Relaxed structures from a DFT study of the etch step F2(g) → F (near the surface, with no covalent bond to it) + F (on its neighbour Si), with the surface's C-Si parted (the first reaction of F2 near the C-Si back bond of (*Si)3CF) on 4H-SiC(000-1), with one F on each top C atom

They can include metastable forms and reference structures, such as a clean host or a free molecule. Learned potentials proposed many of the starting structures, and made any amorphous part.

A slab (C48F12H12Si48), relaxed in r2SCAN+rVV10 with the first 36 atoms held:
120
Lattice="10.6518 0 0 -5.3259 9.2248 0 0 0 25" pbc="T T F"
H 0 0 6
H 5.326 0 6
H 2.663 1.537 6
H 7.989 1.537 6
H 0 3.075 6
H 5.326 3.075 6
H -2.663 4.612 6
H 2.663 4.612 6
H 0 6.15 6
H 5.326 6.15 6
H -2.663 7.687 6
H 2.663 7.687 6
Si 0 0 7.491
Si 5.326 0 7.491
Si 2.663 1.537 7.491
Si 7.989 1.537 7.491
Si 0 3.075 7.491
Si 5.326 3.075 7.491
Si -2.663 4.612 7.491
Si 2.663 4.612 7.491
Si 0 6.15 7.491
Si 5.326 6.15 7.491
Si -2.663 7.687 7.491
Si 2.663 7.687 7.491
C 3.551 0 8.114
C 8.877 0 8.114
C 0.888 1.537 8.114
C 6.214 1.537 8.114
C -1.775 3.075 8.114
C 3.551 3.075 8.114
C 0.888 4.612 8.114
C 6.213 4.612 8.114
C -1.775 6.15 8.114
C 3.551 6.15 8.114
C -4.438 7.687 8.114
C 0.888 7.687 8.114
Si 3.551 0 10.005
Si 8.876 0 10.005
Si 0.888 1.537 10.005
Si 6.213 1.537 10.005
Si -1.776 3.075 10.005
Si 3.551 3.075 10.005
Si 0.888 4.612 10.005
Si 6.213 4.612 10.005
Si -1.775 6.15 10.005
Si 3.551 6.15 10.005
Si -4.438 7.687 10.005
Si 0.888 7.687 10.005
C 0 0 10.64
C 5.326 0 10.639
C 2.663 1.537 10.639
C 7.989 1.537 10.64
C 0 3.075 10.64
C 5.326 3.075 10.639
C -2.663 4.612 10.639
C 2.663 4.612 10.639
C 0 6.15 10.639
C 5.326 6.15 10.64
C -2.663 7.687 10.64
C 2.663 7.687 10.64
Si 0 0 12.523
Si 5.326 0 12.523
Si 2.663 1.537 12.523
Si 7.989 1.537 12.523
Si 0 3.075 12.523
Si 5.326 3.075 12.523
Si -2.663 4.612 12.523
Si 2.663 4.612 12.523
Si 0 6.15 12.523
Si 5.326 6.15 12.523
Si -2.663 7.687 12.523
Si 2.663 7.687 12.523
C 1.775 0 13.15
C 7.101 0 13.151
C -0.888 1.537 13.15
C 4.438 1.537 13.15
C 1.775 3.075 13.15
C 7.101 3.075 13.15
C -0.888 4.612 13.15
C 4.438 4.612 13.15
C -3.551 6.15 13.15
C 1.775 6.15 13.15
C -0.888 7.687 13.15
C 4.438 7.687 13.15
Si 1.775 0 15.045
Si 7.101 0 15.045
Si -0.888 1.537 15.045
Si 4.438 1.537 15.045
Si 1.775 3.075 15.045
Si 7.101 3.075 15.045
Si -0.888 4.612 15.045
Si 4.438 4.612 15.045
Si -3.551 6.15 15.045
Si 1.775 6.15 15.045
Si -0.888 7.687 15.045
Si 4.438 7.687 15.045
C 0 0 15.657
C 5.326 0 15.657
C 2.663 1.537 15.657
C 7.989 1.537 15.657
C 0 3.075 15.657
C 5.326 3.075 15.657
C -2.663 4.612 15.657
C 2.663 4.612 15.658
C 0 6.15 15.657
C 5.326 6.15 15.657
C -2.663 7.687 15.658
C 2.663 7.687 15.657
F 0 0 17.076
F 5.326 0 17.076
F 2.663 1.537 17.076
F 7.989 1.538 17.076
F 0 3.075 17.075
F 5.327 3.075 17.075
F -2.662 4.612 17.075
F 2.664 4.612 17.076
F 0 6.149 17.075
F 5.327 6.15 17.075
F -2.663 7.687 17.076
F 2.663 7.687 17.076

A slab (C48F14H12Si48), relaxed in r2SCAN+rVV10 with the first 36 atoms held:
122
Lattice="10.6518 0 0 -5.3259 9.2248 0 0 0 25" pbc="T T F"
H 0 0 6
H 5.326 0 6
H 2.663 1.537 6
H 7.989 1.537 6
H 0 3.075 6
H 5.326 3.075 6
H -2.663 4.612 6
H 2.663 4.612 6
H 0 6.15 6
H 5.326 6.15 6
H -2.663 7.687 6
H 2.663 7.687 6
Si 0 0 7.491
Si 5.326 0 7.491
Si 2.663 1.537 7.491
Si 7.989 1.537 7.491
Si 0 3.075 7.491
Si 5.326 3.075 7.491
Si -2.663 4.612 7.491
Si 2.663 4.612 7.491
Si 0 6.15 7.491
Si 5.326 6.15 7.491
Si -2.663 7.687 7.491
Si 2.663 7.687 7.491
C 3.551 0 8.114
C 8.877 0 8.114
C 0.888 1.537 8.114
C 6.214 1.537 8.114
C -1.775 3.075 8.114
C 3.551 3.075 8.114
C 0.888 4.612 8.114
C 6.213 4.612 8.114
C -1.775 6.15 8.114
C 3.551 6.15 8.114
C -4.438 7.687 8.114
C 0.888 7.687 8.114
Si 0.888 1.533 10.003
Si 6.207 1.538 10.002
Si -1.779 3.082 9.996
Si 3.549 3.074 10.005
Si 0.89 4.618 10.002
Si 6.216 4.621 10.012
Si 3.561 6.15 10.004
Si -1.784 6.152 10.012
Si -4.433 7.679 10.015
Si 0.889 7.688 10.005
Si -1.78 9.216 10.004
Si 3.554 9.222 10.003
C 2.663 1.53 10.638
C 7.985 1.539 10.619
C 0.001 3.079 10.619
C 5.322 3.077 10.643
C -2.659 4.605 10.642
C 2.668 4.616 10.639
C 0 6.154 10.643
C 2.669 7.684 10.638
C -5.323 9.22 10.648
C -0.006 9.223 10.639
C 5.318 6.151 10.654
C -2.66 7.694 10.654
Si 2.662 1.521 12.517
Si 7.984 1.543 12.483
Si -0.002 3.082 12.483
Si 5.318 3.085 12.522
Si 2.677 4.62 12.518
Si -2.692 4.662 12.546
Si -0.005 6.162 12.522
Si 2.678 7.68 12.517
Si -5.322 9.217 12.534
Si -0.014 9.216 12.518
Si 5.378 6.152 12.571
Si -2.691 7.644 12.571
C -0.898 1.556 13.096
C 1.777 3.072 13.102
C 7.098 3.073 13.135
C -0.884 4.614 13.135
C -3.548 6.145 13.137
C 1.777 9.222 13.102
C 4.438 1.538 13.155
C 4.444 4.619 13.183
C 1.775 6.151 13.156
C -0.897 7.686 13.183
C 4.441 7.686 13.192
C -3.551 9.222 13.192
Si -0.889 1.539 14.953
Si 4.435 1.522 15.045
Si 7.062 3.015 14.984
Si 1.818 3.08 14.96
Si -0.817 4.616 14.984
Si 1.791 6.145 15.045
Si 1.75 9.191 14.961
Si 1.77 0 15.091
Si 4.503 4.634 15.075
Si -0.939 7.642 15.075
Si 4.441 7.692 15.091
C -0.027 0.047 15.624
C 7.997 1.473 15.613
C 0.052 3.035 15.613
C 2.69 4.595 15.641
C 0.002 9.193 15.641
C 2.662 1.551 15.67
C 5.335 3.058 15.68
C 0.01 6.134 15.68
C 2.651 7.695 15.67
C -2.392 4.142 15.821
C 5.213 6.155 15.958
C -2.611 7.787 15.958
Si -3.887 6.733 16.855
F 5.524 0.062 17.038
F -0.243 0.42 16.982
F 7.947 1.447 17.008
F 0.099 3.066 17.008
F 2.51 4.472 17.038
F 2.644 1.687 17.07
F 5.389 3.084 17.089
F -2.242 3.884 17.1
F -0.04 6.099 17.089
F 2.543 7.778 17.07
F 4.433 6.023 17.187
F -2.106 8.397 17.187
F -3.296 5.708 17.877
F -4.493 7.783 17.859

A slab (C48F12H12Si48), relaxed in r2SCAN+rVV10 with the first 36 atoms held:
120
Lattice="10.6518 0 0 -5.3259 9.2248 0 0 0 27.5" pbc="T T F"
H 0 0 6
H 5.326 0 6
H 2.663 1.537 6
H 7.989 1.537 6
H 0 3.075 6
H 5.326 3.075 6
H -2.663 4.612 6
H 2.663 4.612 6
H 0 6.15 6
H 5.326 6.15 6
H -2.663 7.687 6
H 2.663 7.687 6
Si 0 0 7.491
Si 5.326 0 7.491
Si 2.663 1.537 7.491
Si 7.989 1.537 7.491
Si 0 3.075 7.491
Si 5.326 3.075 7.491
Si -2.663 4.612 7.491
Si 2.663 4.612 7.491
Si 0 6.15 7.491
Si 5.326 6.15 7.491
Si -2.663 7.687 7.491
Si 2.663 7.687 7.491
C 3.551 0 8.114
C 8.877 0 8.114
C 0.888 1.537 8.114
C 6.214 1.537 8.114
C -1.775 3.075 8.114
C 3.551 3.075 8.114
C 0.888 4.612 8.114
C 6.213 4.612 8.114
C -1.775 6.15 8.114
C 3.551 6.15 8.114
C -4.438 7.687 8.114
C 0.888 7.687 8.114
Si 3.551 0 10.005
Si 8.876 0 10.005
Si 0.888 1.537 10.005
Si 6.213 1.537 10.005
Si -1.776 3.075 10.005
Si 3.551 3.075 10.005
Si 0.888 4.612 10.005
Si 6.213 4.612 10.005
Si -1.775 6.15 10.005
Si 3.55 6.15 10.005
Si -4.438 7.687 10.005
Si 0.888 7.687 10.005
C 0 0 10.64
C 5.326 0 10.639
C 2.663 1.537 10.639
C 7.989 1.537 10.64
C 0 3.075 10.64
C 5.326 3.075 10.639
C -2.663 4.612 10.639
C 2.663 4.612 10.639
C 0 6.15 10.639
C 5.326 6.15 10.64
C -2.663 7.687 10.64
C 2.663 7.687 10.64
Si 0 0 12.523
Si 5.326 0 12.523
Si 2.663 1.537 12.523
Si 7.989 1.537 12.523
Si 0 3.075 12.523
Si 5.326 3.075 12.523
Si -2.663 4.612 12.523
Si 2.663 4.612 12.523
Si 0 6.15 12.523
Si 5.326 6.15 12.523
Si -2.663 7.687 12.523
Si 2.663 7.687 12.523
C 1.775 0 13.15
C 7.101 0 13.151
C -0.888 1.537 13.15
C 4.438 1.537 13.15
C 1.775 3.075 13.15
C 7.101 3.075 13.15
C -0.888 4.612 13.15
C 4.438 4.612 13.15
C -3.551 6.15 13.15
C 1.775 6.15 13.15
C -0.888 7.687 13.15
C 4.438 7.687 13.15
Si 1.775 0 15.045
Si 7.101 0 15.045
Si -0.888 1.537 15.045
Si 4.438 1.537 15.045
Si 1.775 3.075 15.045
Si 7.101 3.075 15.045
Si -0.888 4.612 15.045
Si 4.438 4.612 15.045
Si -3.551 6.15 15.045
Si 1.775 6.15 15.045
Si -0.888 7.687 15.045
Si 4.438 7.687 15.045
C 0 0 15.657
C 5.326 0 15.657
C 2.663 1.537 15.657
C 7.989 1.537 15.657
C 0 3.075 15.657
C 5.326 3.075 15.657
C -2.663 4.612 15.657
C 2.663 4.612 15.658
C 0 6.15 15.657
C 5.326 6.15 15.657
C -2.663 7.687 15.658
C 2.663 7.687 15.657
F 0 0 17.076
F 5.326 0 17.076
F 2.663 1.537 17.076
F 7.989 1.538 17.076
F 0 3.075 17.075
F 5.327 3.075 17.075
F -2.662 4.612 17.075
F 2.664 4.612 17.076
F 0 6.149 17.075
F 5.326 6.15 17.075
F -2.663 7.687 17.076
F 2.663 7.687 17.076

A slab (C48F14H12Si48), relaxed in r2SCAN+rVV10 with the first 36 atoms held:
122
Lattice="10.6518 0 0 -5.3259 9.2248 0 0 0 27.5" pbc="T T F"
H 0 0 6
H 5.326 0 6
H 2.663 1.537 6
H 7.989 1.537 6
H 0 3.075 6
H 5.326 3.075 6
H -2.663 4.612 6
H 2.663 4.612 6
H 0 6.15 6
H 5.326 6.15 6
H -2.663 7.687 6
H 2.663 7.687 6
Si 0 0 7.491
Si 5.326 0 7.491
Si 2.663 1.537 7.491
Si 7.989 1.537 7.491
Si 0 3.075 7.491
Si 5.326 3.075 7.491
Si -2.663 4.612 7.491
Si 2.663 4.612 7.491
Si 0 6.15 7.491
Si 5.326 6.15 7.491
Si -2.663 7.687 7.491
Si 2.663 7.687 7.491
C 3.551 0 8.114
C 8.877 0 8.114
C 0.888 1.537 8.114
C 6.214 1.537 8.114
C -1.775 3.075 8.114
C 3.551 3.075 8.114
C 0.888 4.612 8.114
C 6.213 4.612 8.114
C -1.775 6.15 8.114
C 3.551 6.15 8.114
C -4.438 7.687 8.114
C 0.888 7.687 8.114
Si 3.551 0 10.005
Si 8.877 0 10.005
Si 0.888 1.537 10.005
Si 6.213 1.537 10.005
Si -1.775 3.075 10.005
Si 3.551 3.075 10.005
Si 0.888 4.612 10.005
Si 6.213 4.612 10.005
Si -1.775 6.15 10.005
Si 3.55 6.15 10.005
Si -4.438 7.687 10.005
Si 0.888 7.687 10.005
C 0 0 10.64
C 5.326 0 10.64
C 2.663 1.537 10.64
C 7.989 1.537 10.64
C 0 3.075 10.64
C 5.326 3.075 10.64
C -2.663 4.612 10.64
C 2.663 4.612 10.639
C 0 6.15 10.64
C 5.326 6.15 10.64
C -2.663 7.687 10.64
C 2.663 7.687 10.64
Si 0 0 12.523
Si 5.326 0 12.524
Si 2.663 1.537 12.523
Si 7.989 1.537 12.523
Si 0 3.075 12.523
Si 5.326 3.075 12.524
Si -2.663 4.612 12.523
Si 2.663 4.612 12.523
Si 0 6.15 12.523
Si 5.326 6.15 12.523
Si -2.663 7.687 12.523
Si 2.663 7.687 12.523
C 1.775 0 13.15
C 1.776 6.15 13.15
C 7.101 0 13.152
C -0.888 1.537 13.151
C 4.438 1.537 13.151
C 1.775 3.075 13.151
C 7.101 3.075 13.151
C -0.888 4.612 13.15
C 4.438 4.612 13.151
C -3.55 6.15 13.151
C -0.888 7.687 13.152
C 4.438 7.687 13.151
Si 1.774 0 15.044
Si 7.101 0 15.046
Si -0.888 1.538 15.046
Si 4.438 1.537 15.046
Si 1.775 3.075 15.046
Si 7.101 3.075 15.045
Si -0.888 4.612 15.045
Si 4.438 4.613 15.045
Si 1.775 6.15 15.044
Si -3.551 6.15 15.045
Si -0.888 7.687 15.047
Si 4.438 7.687 15.046
C 0 0 15.658
C 5.325 0 15.659
C 2.662 1.537 15.658
C 7.988 1.538 15.659
C -0.001 3.075 15.658
C 5.326 3.075 15.658
C -2.663 4.612 15.658
C 2.663 4.612 15.658
C 0 6.149 15.656
C 5.326 6.15 15.658
C -2.665 7.688 15.657
C 2.662 7.687 15.658
F 0 0 17.076
F 2.663 1.536 17.076
F 7.989 1.538 17.077
F -0.001 3.075 17.076
F 5.328 3.075 17.077
F -2.662 4.612 17.077
F 2.665 4.612 17.076
F 0.006 6.145 17.074
F 5.328 6.149 17.076
F -2.668 7.691 17.074
F 2.663 7.686 17.076
F 0 9.224 17.078
F -1.713 6.279 19.397
F -0.992 7.475 19.429

A slab (C48F14H12Si48), relaxed in r2SCAN+rVV10 with the first 36 atoms held:
122
Lattice="10.6518 0 0 -5.3259 9.2248 0 0 0 27.5" pbc="T T F"
H 0 0 6
H 5.326 0 6
H 2.663 1.537 6
H 7.989 1.537 6
H 0 3.075 6
H 5.326 3.075 6
H -2.663 4.612 6
H 2.663 4.612 6
H 0 6.15 6
H 5.326 6.15 6
H -2.663 7.687 6
H 2.663 7.687 6
Si 0 0 7.491
Si 5.326 0 7.491
Si 2.663 1.537 7.491
Si 7.989 1.537 7.491
Si 0 3.075 7.491
Si 5.326 3.075 7.491
Si -2.663 4.612 7.491
Si 2.663 4.612 7.491
Si 0 6.15 7.491
Si 5.326 6.15 7.491
Si -2.663 7.687 7.491
Si 2.663 7.687 7.491
C 3.551 0 8.114
C 8.877 0 8.114
C 0.888 1.537 8.114
C 6.214 1.537 8.114
C -1.775 3.075 8.114
C 3.551 3.075 8.114
C 0.888 4.612 8.114
C 6.213 4.612 8.114
C -1.775 6.15 8.114
C 3.551 6.15 8.114
C -4.438 7.687 8.114
C 0.888 7.687 8.114
Si 3.551 0 10.005
Si 8.876 0 10.005
Si 0.888 1.537 10.005
Si 6.214 1.538 10.005
Si -1.775 3.075 10.005
Si 3.551 3.075 10.005
Si 0.888 4.612 10.005
Si 6.214 4.612 10.005
Si -1.775 6.15 10.005
Si 3.551 6.15 10.005
Si -4.438 7.687 10.005
Si 0.888 7.687 10.005
C 0 0 10.639
C 5.326 0 10.639
C 2.663 1.538 10.639
C 7.989 1.538 10.64
C 0 3.075 10.639
C 5.326 3.075 10.64
C -2.663 4.612 10.64
C 2.663 4.612 10.639
C 0 6.15 10.639
C 5.326 6.15 10.639
C -2.663 7.687 10.639
C 2.663 7.687 10.639
Si 0 0 12.523
Si 5.326 0 12.523
Si 2.663 1.538 12.523
Si 7.989 1.538 12.524
Si 0 3.075 12.523
Si 5.326 3.075 12.524
Si -2.663 4.612 12.524
Si 2.663 4.612 12.523
Si 0 6.15 12.523
Si 5.326 6.15 12.523
Si -2.663 7.688 12.523
Si 2.663 7.687 12.523
C 7.101 0 13.15
C 4.438 1.537 13.15
C -0.887 4.612 13.15
C 4.438 4.613 13.15
C -3.551 6.15 13.15
C 1.775 0 13.15
C -0.888 1.538 13.15
C 1.775 3.075 13.151
C 7.101 3.075 13.152
C 1.775 6.15 13.15
C -0.888 7.687 13.15
C 4.438 7.687 13.15
Si 1.775 0 15.045
Si 7.101 0 15.044
Si -0.888 1.538 15.045
Si 4.438 1.537 15.044
Si 1.775 3.075 15.046
Si 7.101 3.075 15.048
Si -0.888 4.613 15.044
Si 4.438 4.613 15.044
Si 1.775 6.15 15.045
Si -3.551 6.15 15.044
Si -0.888 7.687 15.045
Si 4.438 7.687 15.045
C 0 0 15.657
C 5.326 0 15.657
C 2.663 1.538 15.657
C 7.989 1.537 15.657
C -0.001 3.075 15.658
C 5.325 3.075 15.657
C -2.662 4.614 15.656
C 2.663 4.613 15.657
C 0 6.15 15.657
C 5.326 6.15 15.657
C -2.663 7.688 15.657
C 2.663 7.687 15.657
F 0 0.001 17.076
F 5.327 0.002 17.075
F 2.663 1.537 17.076
F 7.992 1.532 17.074
F -0.003 3.075 17.076
F 5.317 3.075 17.076
F -2.659 4.621 17.074
F 2.663 4.613 17.075
F 0.001 6.149 17.075
F 5.328 6.147 17.076
F -2.664 7.688 17.075
F 2.663 7.687 17.075
F 7.087 3.11 19.325
F 8.469 3.069 19.524
